Relaxed structures from a DFT study of an interstitial O2 molecule in amorphous In-Ga-Zn oxide (In:Ga:Zn = 3:1:2)

They can include metastable forms and reference structures, such as a clean host or a free molecule. Learned potentials proposed many of the starting structures, and made any amorphous part.

A periodic cell (Ga12In36O98Zn24, charge -2), relaxed in HSE06:
170
Lattice="12.8635 0 0 0 12.8635 0 0 0 12.8635" pbc="T T T"
In 9.898 7.82 0.096
Zn 3.09 5.806 0.229
Ga 12.048 9.993 0.207
In 3.636 12.298 0.151
O 6.44 1.473 0.293
O 12.031 8.018 0.342
O 10.146 9.822 0.295
In 12.737 4.607 0.393
Zn 4.128 8.847 0.358
O 6.092 8.849 0.359
O 10.899 3.324 0.508
O 2.903 10.373 0.634
O 1.342 3.234 0.656
O 4.351 4.115 0.724
O 1.214 6.316 0.727
O 3.465 1.314 0.962
Zn 8.297 1.384 1.188
O 4.192 7.072 1.239
In 6.851 10.666 1.238
O 7.929 3.47 1.273
In 6.304 6.847 1.293
In 9.596 4.783 1.393
O 8.445 12.068 1.419
O 8.486 6.853 1.498
O 5.261 11.967 1.493
O 0.114 0.655 1.607
O 0.154 10.509 1.717
Zn 11.578 2.029 1.764
Zn 1.808 1.857 1.913
O 11.545 5.456 2.017
In 5.399 1.077 2.088
In 12.644 7.295 2.231
Ga 1.956 10.117 2.278
O 9.914 1.131 2.543
Ga 4.409 4.322 2.532
O 7.709 9.453 2.68
O 6.075 5.252 2.8
O 10.634 8.177 2.805
O 1.508 8.374 2.916
Ga 8.816 7.995 2.961
O 3.734 9.564 2.998
Ga 9.263 12.271 3.003
O 2.996 5.243 3.174
In 3.387 7.329 3.173
O 7.175 1.431 3.329
O 4.862 2.713 3.278
In 7.33 3.53 3.327
In 12.712 12.146 3.263
O 12.053 2.899 3.484
O 9.439 4.036 3.477
O 1.811 11.536 3.505
O 10.793 11.483 3.602
O 2.073 2.157 3.753
O 4.383 10.338 4.027
O 5.209 7.558 4.071
Zn 10.946 9.572 4.077
In 11.423 4.949 4.203
O 0.079 6.512 4.17
O 8.042 11.87 4.335
In 10.277 2.13 4.382
O 8.04 7.275 4.413
Zn 7.398 10.016 4.505
Zn 1.688 5.311 4.576
Zn 3.713 1.949 4.698
Ga 0.591 2.296 4.766
O 12.529 0.633 4.934
O 4.109 0.011 5.042
In 6.397 6.132 4.983
Ga 2.936 11.394 4.954
Zn 7.4 0.637 5.148
O 6.771 4.08 5.248
In 1.071 8.21 5.241
O 12.494 9.645 5.206
O 9.338 9.663 5.246
O 0.431 4.149 5.391
O 2.692 6.87 5.365
O 10.364 6.191 5.585
O 9.33 0.898 5.733
In 4.537 8.657 5.734
O 2.652 9.644 5.798
Zn 9.556 11.637 5.766
O 10.694 3.448 5.954
O 6.371 9.539 6.034
In 8.944 7.882 6.226
O 4.271 2.521 6.511
O 1.273 2.01 6.623
O 5.234 6.762 6.707
O 2.034 12.011 6.695
O 7.892 6.113 6.79
Zn 11.649 6.744 6.85
O 6.53 0.876 6.962
In 6.271 3.1 6.97
In 9.435 4.778 7.039
Zn 11.82 9.835 6.995
In 0.157 0.153 7.072
In 4.367 0.221 7.055
O 11.186 11.69 7.129
In 12.446 3.572 7.237
Zn 3.3 6.452 7.249
O 0.526 7.336 7.15
Zn 9.867 1.716 7.5
O 10.574 8.369 7.512
O 8.394 11.458 7.455
O 8.414 3.078 7.747
O 11.771 1.7 7.944
In 2.683 2.887 7.938
In 6.749 10.169 7.922
In 2.459 10.293 7.889
O 4.59 11.14 7.881
O 11.313 5.179 8.019
O 3.41 8.364 8.042
In 6.587 6.519 8.32
O 7.796 8.414 8.329
O 3.195 4.883 8.402
Ga 7.48 0.195 8.526
O 0.387 9.792 8.483
Ga 9.931 11.699 8.524
O 6.167 4.309 8.664
O 3.567 1.084 8.759
O 0.864 3.628 8.881
Ga 0.263 7.973 8.861
O 9.284 0.495 8.984
O 0.323 12.656 9.302
O 9.081 6.073 9.442
O 6.637 11.637 9.383
Zn 7.582 3.168 9.548
In 9.676 8.346 9.453
O 6.79 1.363 9.846
O 10.382 10.488 9.806
In 12.748 1.994 9.92
Zn 1.589 5.126 9.928
O 1.558 7.144 9.854
O 11.634 7.542 9.944
O 2.863 10.972 9.927
Ga 4.795 11.21 9.856
Zn 4.554 4.762 9.97
O 5.358 6.578 9.961
In 3.823 7.965 10.026
Zn 12.406 10.911 10.038
Zn 2.138 0.061 10.118
O 10.97 3.336 10.093
In 11.069 5.418 10.141
Zn 4.858 1.441 10.164
O 5.339 9.479 10.265
O 1.952 1.944 10.704
O 4.859 3.096 11.103
In 8.113 5.878 11.246
O 4.769 12.547 11.226
O 8.149 3.669 11.292
O 2.942 5.002 11.329
O 12.812 5.381 11.319
O 8.509 8.117 11.288
Zn 6.915 9.303 11.389
O 0.235 9.63 11.472
Zn 6.9 0.195 11.612
In 10.045 2.428 11.626
Zn 2.043 10.268 11.633
O 12.026 1.449 11.76
In 0.702 7.429 11.799
O 2.855 8.339 11.798
O 7.474 11.124 12.033
O 1.68 12.331 12.085
O 8.952 0.795 12.172
In 2.973 2.995 12.201
O 9.968 5.821 12.293
O 11.636 11.713 12.316
In 9.511 11.64 12.395
O 6.542 5.652 12.489
Ga 0.054 0.136 12.639
In 6.331 3.543 12.62
